Relaxed surfaces of MnCoNiSn (F-43m)

Miller indices refer to the conventional cell with roughly a = 6.0 Å. A slab's termination, or an adsorbate's site, needn't be the most stable one. Unless it was free, the lattice is the bulk crystal's, which may come from another functional.

A (110) slab (4 Co, 4 Mn, 4 Ni and 4 Sn atoms, net moment 23.3 μB), relaxed in r2SCAN:
16
Lattice="4.2691 0 0 0 6.0375 0 0 0 20.6837" pbc="T T F"
Sn 0 3.045 6.96
Mn 0 6.032 7.178
Co 2.135 1.577 7.251
Ni 2.135 4.463 7.318
Co 0 4.479 9.24
Sn 2.135 0.004 9.28
Ni 0 1.546 9.262
Mn 2.135 3.005 9.33
Co 2.135 1.46 11.443
Sn 0 3.023 11.404
Ni 2.135 4.564 11.422
Mn 0 6.024 11.354
Ni 0 1.444 13.366
Co 0 4.596 13.433
Mn 2.135 3.013 13.506
Sn 2.135 0.026 13.724

A (110) slab with H added as an adsorbate (8 Co, 1 H, 8 Mn, 8 Ni and 8 Sn atoms, net moment 46.8 μB), relaxed in r2SCAN with the first 16 atoms held:
33
Lattice="4.2691 6.0375 0 -4.2691 6.0375 0 0 0 20.6837" pbc="T T F"
Sn 0 3.045 5.71
Sn 0 9.082 5.71
Mn 0 6.032 5.928
Mn 0 12.069 5.928
Co -2.135 7.614 6.001
Co 2.135 7.614 6.001
Ni -2.135 4.463 6.068
Ni 2.135 4.463 6.068
Ni 0 1.546 8.012
Co 0 4.479 7.99
Sn -2.135 6.042 8.03
Sn 2.135 6.042 8.03
Ni 0 7.583 8.012
Co 0 10.516 7.99
Mn -2.135 9.042 8.08
Mn 2.135 9.042 8.08
Mn 0 0 10.12
Sn 0 3.027 10.114
Mn 0 6.011 10.112
Ni -2.134 4.558 10.186
Ni 2.135 4.558 10.185
Co -2.139 7.504 10.196
Co 2.139 7.504 10.196
Sn 0 9.058 10.159
Ni -0.001 1.526 12.14
Ni 0 7.46 12.116
Co -0.002 4.578 12.219
Co -0.001 10.631 12.202
Mn -2.125 9.051 12.281
Mn 2.126 9.051 12.282
Sn -2.144 6.071 12.476
Sn 2.142 6.07 12.475
H -0.029 2.98 13.001

A (110) slab with CO added as an adsorbate (1 C, 8 Co, 8 Mn, 8 Ni, 1 O and 8 Sn atoms, net moment 46 μB), relaxed in r2SCAN with the first 16 atoms held:
34
Lattice="4.2691 6.0375 0 -4.2691 6.0375 0 0 0 20.6837" pbc="T T F"
Sn 0 3.045 5.71
Sn 0 9.082 5.71
Mn 0 6.032 5.928
Mn 0 12.069 5.928
Co -2.135 7.614 6.001
Co 2.135 7.614 6.001
Ni -2.135 4.463 6.068
Ni 2.135 4.463 6.068
Ni 0 1.546 8.012
Co 0 4.479 7.99
Sn -2.135 6.042 8.03
Sn 2.135 6.042 8.03
Ni 0 7.583 8.012
Co 0 10.516 7.99
Mn -2.135 9.042 8.08
Mn 2.135 9.042 8.08
Sn 0 3.016 10.14
Mn 0 6.025 10.113
Sn 0 9.06 10.15
Mn 0 12.062 10.081
Ni -2.121 4.562 10.187
Ni 2.121 4.562 10.187
Co -2.135 7.504 10.203
Co 2.135 7.504 10.203
Ni 0 1.403 12.102
Ni 0 7.473 12.126
Co 0 10.664 12.14
Co 0 4.483 12.259
Mn -2.113 9.061 12.286
Mn 2.113 9.061 12.286
Sn -2.111 6.032 12.468
Sn 2.111 6.032 12.468
C -0.001 3.686 13.794
O -0.001 3.284 14.887

A (110) slab (8 Co, 8 Mn, 8 Ni and 8 Sn atoms, net moment 47.1 μB), relaxed in r2SCAN with the first 16 atoms held:
32
Lattice="4.2691 6.0375 0 -4.2691 6.0375 0 0 0 20.6837" pbc="T T F"
Sn 0 3.045 5.71
Sn 0 9.082 5.71
Mn 0 6.032 5.928
Mn 0 12.069 5.928
Co -2.135 7.614 6.001
Co 2.135 7.614 6.001
Ni -2.135 4.463 6.068
Ni 2.135 4.463 6.068
Ni 0 1.546 8.012
Co 0 4.479 7.99
Sn -2.135 6.042 8.03
Sn 2.135 6.042 8.03
Ni 0 7.583 8.012
Co 0 10.516 7.99
Mn -2.135 9.042 8.08
Mn 2.135 9.042 8.08
Mn 0 6.025 10.104
Mn 0 12.063 10.102
Sn 0 3.023 10.153
Ni -2.135 4.565 10.171
Ni 2.135 4.565 10.171
Co -2.135 7.496 10.192
Co 2.135 7.496 10.192
Sn 0 9.061 10.154
Ni 0 1.442 12.118
Ni 0 7.48 12.121
Co 0 4.597 12.182
Co 0 10.632 12.185
Mn -2.135 9.05 12.253
Mn 2.135 9.05 12.253
Sn -2.134 6.061 12.471
Sn 2.134 6.061 12.471
